Relaxed structures from a DFT study of interstitial H near the interface of nitrided SiO2 on 4H-SiC(11-20)

They can include metastable forms and reference structures, such as a clean host or a free molecule. Learned potentials proposed many of the starting structures, and made any amorphous part.

A periodic cell (C136H9N24O120Si214, charge -1), relaxed in HSE06:
503
Lattice="10.6618 10.0772 0 -10.6618 10.0772 0 0.2082 1.0451 27.3764" pbc="T T T"
Si -8.029 10.246 0.618
Si 2.633 10.244 0.617
C -7.94 12.206 0.582
C 2.722 12.206 0.581
Si 0.949 2.882 0.66
Si -0.71 5.387 0.696
Si -4.464 7.815 0.73
Si 6.197 7.813 0.732
C -4.362 9.688 0.717
C 6.302 9.687 0.718
Si -2.651 10.48 0.744
Si 8.012 10.479 0.744
Si 0.949 12.958 0.658
Si -0.71 15.463 0.697
Si 4.589 5.282 0.803
Si 0.939 7.84 0.79
Si -4.401 12.928 0.804
Si 6.262 12.927 0.804
Si 4.59 15.358 0.8
Si 0.938 17.918 0.788
N -4.452 4.601 0.915
N 0.874 4.642 0.869
N -6.034 7.033 0.923
N 4.629 7.033 0.926
N -0.647 7.134 0.91
N -9.656 9.603 0.868
N 1.006 9.603 0.861
N -2.816 12.227 0.927
N 7.846 12.225 0.928
N -4.452 14.679 0.916
N 0.874 14.719 0.868
N -0.647 17.211 0.915
C 0.039 2.125 2.146
C -1.729 4.664 2.131
C -7.043 9.656 2.138
C 3.62 9.655 2.138
C 0.038 12.203 2.143
C -1.729 14.743 2.133
Si 0.075 0.236 2.186
Si -1.753 2.774 2.191
C 3.579 4.638 2.236
Si -3.498 5.281 2.212
Si 1.816 5.272 2.222
C -3.454 7.168 2.161
C 1.877 7.151 2.234
C 7.208 7.168 2.164
Si -7.013 7.749 2.222
Si 3.647 7.748 2.226
Si -1.678 7.796 2.192
C -1.7 9.699 2.163
C 8.964 9.697 2.165
Si -5.287 10.338 2.215
Si 0.076 10.312 2.182
Si 5.375 10.337 2.216
Si -7.082 12.82 2.219
Si 3.58 12.818 2.219
Si -1.753 12.851 2.19
C 3.58 14.715 2.233
Si 1.818 15.348 2.217
Si -3.499 15.358 2.214
C 1.878 17.228 2.229
Si -1.679 17.872 2.195
C -5.32 12.22 2.26
C 5.343 12.219 2.26
Si 0.916 2.752 3.735
Si -0.841 5.281 3.735
Si -4.363 7.795 3.742
Si 6.298 7.795 3.743
C -9.724 9.683 3.748
C -4.376 9.688 3.735
C 0.937 9.686 3.739
C 6.289 9.687 3.736
Si -7.944 10.293 3.72
Si -2.592 10.322 3.745
Si 2.718 10.292 3.722
Si 8.069 10.321 3.741
C -7.972 12.191 3.737
C 2.691 12.193 3.737
Si 0.916 12.828 3.733
Si -0.839 15.358 3.734
C 0.933 4.643 3.76
C -4.378 4.657 3.767
Si 4.492 5.274 3.776
C -6.143 7.172 3.773
C -0.831 7.181 3.751
C 4.519 7.173 3.778
Si 0.959 7.791 3.777
C -2.601 12.226 3.757
C 8.062 12.221 3.757
Si -4.392 12.842 3.774
Si 6.271 12.841 3.774
C -4.379 14.736 3.769
C 0.935 14.721 3.755
Si 4.495 15.349 3.772
C -0.827 17.259 3.757
Si 0.96 17.867 3.763
Si 0.06 0.236 5.29
C 0.048 2.127 5.281
Si -1.725 2.755 5.293
C -1.726 4.636 5.272
C 3.601 4.639 5.297
Si -3.495 5.281 5.296
Si 1.823 5.285 5.298
C -3.489 7.174 5.275
C 1.834 7.176 5.309
C 7.18 7.175 5.279
Si -7.038 7.793 5.298
Si -1.713 7.793 5.287
Si 3.609 7.793 5.303
C -7.05 9.682 5.267
C -1.716 9.687 5.281
C 3.623 9.685 5.265
C 8.946 9.685 5.281
Si -5.271 10.313 5.278
Si 0.064 10.322 5.281
Si 5.396 10.313 5.277
C -5.284 12.209 5.294
C 0.045 12.216 5.275
C 5.382 12.209 5.294
Si -7.064 12.827 5.283
Si -1.724 12.839 5.295
Si 3.6 12.827 5.283
C -1.723 14.729 5.276
C 3.606 14.717 5.295
Si 1.828 15.345 5.293
Si -3.496 15.359 5.298
C 1.845 17.244 5.292
Si -1.71 17.873 5.291
Si 0.94 2.755 6.82
C -4.385 4.648 6.829
C 0.941 4.637 6.826
Si -0.834 5.273 6.812
Si 4.497 5.274 6.83
C -0.843 7.141 6.788
C -6.152 7.172 6.83
C 4.513 7.17 6.828
Si -4.369 7.796 6.823
Si 6.282 7.796 6.814
C -9.714 9.68 6.828
C -4.391 9.685 6.809
C 0.973 9.719 6.784
C 6.28 9.684 6.814
Si -7.939 10.312 6.816
Si -2.616 10.325 6.82
Si 2.727 10.323 6.808
Si 8.054 10.316 6.82
C -7.946 12.204 6.823
C -2.617 12.219 6.824
C 2.722 12.215 6.823
C 8.048 12.209 6.829
Si -4.39 12.836 6.826
Si 0.935 12.819 6.829
Si 6.272 12.838 6.827
C -4.387 14.725 6.828
C 0.942 14.716 6.825
Si -0.829 15.351 6.82
Si 4.501 15.354 6.829
C -0.822 17.247 6.822
Si 0.953 17.869 6.823
Si 0.918 7.825 6.885
C -3.47 7.179 8.345
C 7.176 7.171 8.344
Si -5.271 10.314 8.348
Si 5.386 10.318 8.348
C 0.052 2.126 8.356
Si -1.724 2.756 8.366
C -1.722 4.638 8.355
C 3.613 4.632 8.36
Si -3.489 5.293 8.358
Si 1.84 5.27 8.357
C 1.885 7.138 8.351
Si -7.042 7.794 8.363
Si -1.645 7.823 8.354
Si 3.622 7.791 8.363
H 0.068 8.452 8.364
C -7.051 9.684 8.357
C -1.765 9.717 8.356
C 3.611 9.687 8.357
C 8.947 9.682 8.356
Si 0.06 10.227 8.369
C -5.279 12.207 8.353
C 0.052 12.183 8.357
C 5.383 12.212 8.354
Si -7.053 12.828 8.363
Si -1.713 12.819 8.366
Si 3.607 12.837 8.363
C -1.721 14.717 8.355
C 3.61 14.726 8.36
Si 1.832 15.349 8.357
Si -3.494 15.354 8.358
C 1.844 17.245 8.351
Si -1.712 17.87 8.353
Si 0.059 20.39 8.369
Si 0.922 7.822 9.822
Si 0.934 2.751 9.896
C -4.385 4.65 9.892
C 0.939 4.634 9.889
Si -0.841 5.266 9.9
Si 4.5 5.279 9.888
C -0.84 7.134 9.918
C -6.145 7.177 9.899
C 4.521 7.175 9.9
Si -4.362 7.797 9.87
Si 6.29 7.798 9.878
C -9.712 9.679 9.918
C -4.388 9.686 9.881
C 6.283 9.686 9.875
Si -7.937 10.312 9.902
Si -2.613 10.323 9.893
Si 2.729 10.321 9.91
Si 8.057 10.315 9.892
C -7.95 12.206 9.907
C -2.621 12.216 9.909
C 2.718 12.217 9.907
C 8.044 12.207 9.905
Si -4.393 12.838 9.885
Si 0.928 12.815 9.887
Si 6.269 12.84 9.884
C -4.387 14.727 9.892
C 0.94 14.713 9.89
Si -0.834 15.346 9.891
Si 4.504 15.358 9.89
C -0.817 17.243 9.881
Si 0.96 17.867 9.883
C 0.974 9.715 9.963
C 0.042 2.122 11.43
C -1.741 4.625 11.443
C 3.618 4.655 11.423
Si -3.508 5.283 11.428
Si 1.831 5.28 11.409
C -3.485 7.179 11.41
C 1.844 7.18 11.384
C 7.185 7.18 11.404
Si -7.025 7.795 11.439
Si -1.697 7.791 11.419
Si 3.622 7.796 11.431
C -7.05 9.692 11.448
C -1.719 9.689 11.433
C 3.624 9.695 11.45
C 8.944 9.687 11.432
Si -5.264 10.32 11.405
Si 5.403 10.32 11.405
C -5.282 12.223 11.413
C 0.038 12.21 11.435
C 5.384 12.223 11.413
Si -7.07 12.842 11.445
Si 3.595 12.841 11.445
C -1.737 14.718 11.437
C 3.622 14.733 11.426
Si 1.836 15.339 11.415
Si -3.509 15.361 11.426
C 1.856 17.248 11.403
Si -1.692 17.873 11.412
Si -1.743 2.739 11.455
Si 0.062 10.313 11.475
Si -1.742 12.823 11.453
Si 0.058 20.382 11.467
Si -0.817 5.281 12.941
C -0.769 7.167 12.949
Si 1.001 7.786 12.939
C -4.365 9.691 12.944
C 6.301 9.689 12.943
Si -0.815 15.359 12.941
C -0.765 17.245 12.94
Si 0.89 2.72 12.991
C 0.93 4.622 12.957
Si 4.479 5.289 12.977
C -6.105 7.17 13.007
C 4.558 7.17 13
Si -4.339 7.795 12.959
Si 6.322 7.794 12.955
Si -7.954 10.336 12.989
Si -2.586 10.296 12.995
Si 2.708 10.334 12.988
Si 8.075 10.295 12.998
C -7.997 12.219 13.025
C -2.644 12.202 13.03
C 2.665 12.22 13.025
C 8.019 12.197 13.031
Si -4.412 12.846 12.963
Si 0.888 12.795 12.994
Si 6.251 12.845 12.964
C -4.396 14.736 13.003
C 0.932 14.7 12.961
C 6.266 14.735 13.006
Si 4.482 15.365 12.982
Si 1.002 17.863 12.954
C 0.953 9.676 13.077
C 0.954 19.751 13.068
N 2.018 7.104 14.212
N -5.442 12.218 14.238
N 5.221 12.216 14.238
N 2.018 17.181 14.219
N -0.088 2.001 14.304
N 3.489 4.624 14.291
N -3.333 7.137 14.257
N -1.649 9.577 14.337
N 9.016 9.574 14.333
N -0.088 12.08 14.309
N 3.49 14.701 14.294
N -3.33 17.213 14.251
Si -3.416 5.382 14.446
Si 1.881 5.373 14.381
Si -1.72 7.814 14.415
Si -5.315 10.458 14.354
Si 5.348 10.455 14.353
Si 3.642 12.95 14.448
Si -7.02 12.952 14.448
Si 1.883 15.448 14.386
Si -3.416 15.459 14.443
Si -1.72 17.89 14.41
Si -1.667 2.765 14.517
C -1.662 4.667 14.532
Si -7.073 7.822 14.462
Si 3.588 7.82 14.455
C -7.011 9.688 14.465
C 3.653 9.686 14.464
Si -1.668 12.842 14.516
C -1.661 14.746 14.529
Si -0.062 20.407 14.549
Si -0.062 10.328 14.552
H -7.52 10.044 15.369
H 3.144 10.04 15.369
O -4.329 10.123 15.581
O 6.338 10.125 15.578
O 0.919 5.163 15.703
O -1.023 7.111 15.733
O 0.92 15.239 15.706
O -1.017 17.189 15.724
O -4.196 4.945 15.795
H 8.423 12.349 15.789
H -2.242 12.355 15.789
O -4.194 15.024 15.794
Si -0.679 5.506 15.893
O -6.499 7.331 15.901
O 4.166 7.327 15.894
Si -0.678 15.583 15.891
O -7.512 12.606 15.982
O 3.152 12.605 15.983
O 0.433 9.917 16.084
O 0.436 19.993 16.078
O 4.156 4.685 17.108
O 4.155 14.763 17.111
Si -4.284 10.018 17.158
Si 6.376 10.019 17.156
Si -4.927 15.135 17.206
Si 5.734 15.134 17.208
O -1.106 5.07 17.394
Si -6.038 7.599 17.42
Si 4.621 7.598 17.413
Si -7.325 13.403 17.394
Si 3.336 13.403 17.395
O -1.108 15.154 17.394
O -5.541 9.121 17.619
O 5.118 9.121 17.612
O -2.914 9.336 17.601
O 7.747 9.336 17.6
Si 0.524 9.981 17.713
Si 0.526 20.058 17.708
O -4.837 6.569 17.755
O 5.823 6.57 17.753
O -4.258 11.489 17.774
O 6.4 11.488 17.774
O 0.41 1.447 18.135
O 1.909 3.578 18.076
O 0.404 11.525 18.141
O 1.906 13.654 18.075
O -4.258 14.083 18.227
O 6.403 14.082 18.229
O -8.726 9.421 18.27
O 1.935 9.426 18.276
O 3.416 7.337 18.455
O -6.441 12.591 18.492
O 4.219 12.592 18.495
O 3.42 17.414 18.463
O -0.601 9.168 18.563
O -0.601 19.248 18.558
Si -4.836 12.654 18.698
Si 5.824 12.653 18.7
Si 0.95 2.674 19.012
Si -0.785 5.032 18.971
Si -2.149 9.295 19.012
Si 8.513 9.297 19.01
Si 0.948 12.753 19.013
Si -0.786 15.114 18.971
O 0.439 6.042 19.321
Si -7.926 8.504 19.341
Si 2.736 8.501 19.34
O 0.438 16.124 19.32
O -0.341 3.547 19.425
O -0.343 13.628 19.424
O -2.77 8.035 19.807
O -2.768 18.115 19.806
O -2.041 5.505 19.888
O -2.411 10.6 19.946
O 8.253 10.602 19.944
O -2.041 15.585 19.888
O -6.733 9.312 20.065
O 3.934 9.303 20.064
O -4.361 12.426 20.209
O 6.301 12.426 20.21
O -8.86 12.265 20.293
O 1.8 12.272 20.295
O 1.788 7.897 20.506
O 1.786 17.978 20.507
Si 0.659 6.78 20.746
Si 0.659 16.86 20.746
Si -2.227 6.866 20.764
Si -2.228 16.947 20.764
Si -3.469 11.303 20.955
Si 7.194 11.302 20.955
O -0.761 7.396 21.232
O -0.761 17.476 21.234
O -4.533 10.173 21.446
O 6.131 10.171 21.445
Si -6.112 9.788 21.471
Si 4.552 9.786 21.469
O -6.933 11.12 21.835
O 3.731 11.119 21.825
Si -8.318 11.925 21.759
Si 2.345 11.925 21.758
O 1.028 5.707 21.906
O 1.028 15.786 21.905
O -3.196 6.621 22.023
O -3.196 16.702 22.024
O -2.622 12.061 22.111
O 8.04 12.06 22.112
O -6.351 8.599 22.536
O 4.312 8.601 22.538
O -9.49 11.065 22.483
O 1.175 11.063 22.484
O -8 13.246 22.643
O 2.667 13.245 22.643
O -0.987 4.122 22.663
O -0.986 14.201 22.663
O -3.664 14.31 22.946
O 6.997 14.308 22.948
Si -2.347 3.285 23.043
Si -2.346 13.364 23.042
Si 0.177 5.159 23.174
Si 0.179 15.237 23.174
Si -3.821 5.81 23.292
Si -3.82 15.888 23.291
O -5.355 6.324 23.551
O 5.307 6.324 23.55
Si -5.724 7.897 23.844
Si 4.938 7.898 23.845
O -0.478 6.37 23.989
O -0.476 16.447 23.99
O -4.272 8.539 24.069
O 6.391 8.539 24.072
Si -9.644 10.856 24.079
Si 1.019 10.856 24.079
Si 2.321 3.398 24.207
O 1.206 4.546 24.246
Si 2.324 13.475 24.207
O 1.21 14.624 24.243
O -0.53 10.739 24.444
O 10.13 10.737 24.445
O -8.764 9.6 24.536
O 1.898 9.599 24.539
O -2.096 12.862 24.565
O 8.565 12.861 24.566
O -2.966 5.997 24.663
O -2.965 16.074 24.662
O -9.015 12.146 24.825
O 1.648 12.146 24.824
O -3.103 10.523 25.019
O 7.558 10.522 25.023
Si -1.562 6.667 25.128
O -6.667 8.238 25.126
O 3.996 8.237 25.127
O -1.78 8.264 25.059
O -7.064 13.829 25.112
O 3.6 13.829 25.111
Si -1.561 16.744 25.128
O -1.779 18.341 25.06
Si -3.234 8.937 25.211
Si 7.428 8.936 25.214
Si -1.777 11.417 25.201
Si 8.885 11.416 25.203
Si -7.82 9.182 25.779
Si 2.842 9.182 25.781
O -1.122 6.132 26.589
O -3.76 8.409 26.634
O 6.905 8.407 26.637
O -7.277 10.495 26.625
O 3.388 10.495 26.624
Si -6.62 14.072 26.644
Si 4.043 14.071 26.644
O -1.123 16.21 26.59
H 0.42 3.619 26.797
O 1.888 8.374 26.805
O -1.508 11.408 26.785
O 9.156 11.407 26.786
O -5.07 13.552 26.85
O 5.593 13.55 26.849
H 0.422 13.698 26.793
O 1.884 18.454 26.803
O 4.115 5.62 26.868
O 4.115 15.696 26.866
H -4.693 11.08 27.204
H 5.97 11.078 27.205
